Relaxed crystal structures

NaCl (Cmcm), relaxed in r2SCAN:
{"group": "Cmcm", "cell": {"a": 3.797, "b": 12.361, "c": 3.994}, "sites": [["Na", "4c", 0, 0.3588, 0.25], ["Cl", "4c", 0, 0.1329, 0.25]]}

Na3LiCl4 (Pm-3m), relaxed in r2SCAN:
{"group": "Pm-3m", "cell": {"a": 5.511}, "sites": [["Li", "1a", 0, 0, 0], ["Na", "3c", 0, 0.5, 0.5], ["Cl", "1b", 0.5, 0.5, 0.5], ["Cl", "3d", 0.5, 0, 0]]}
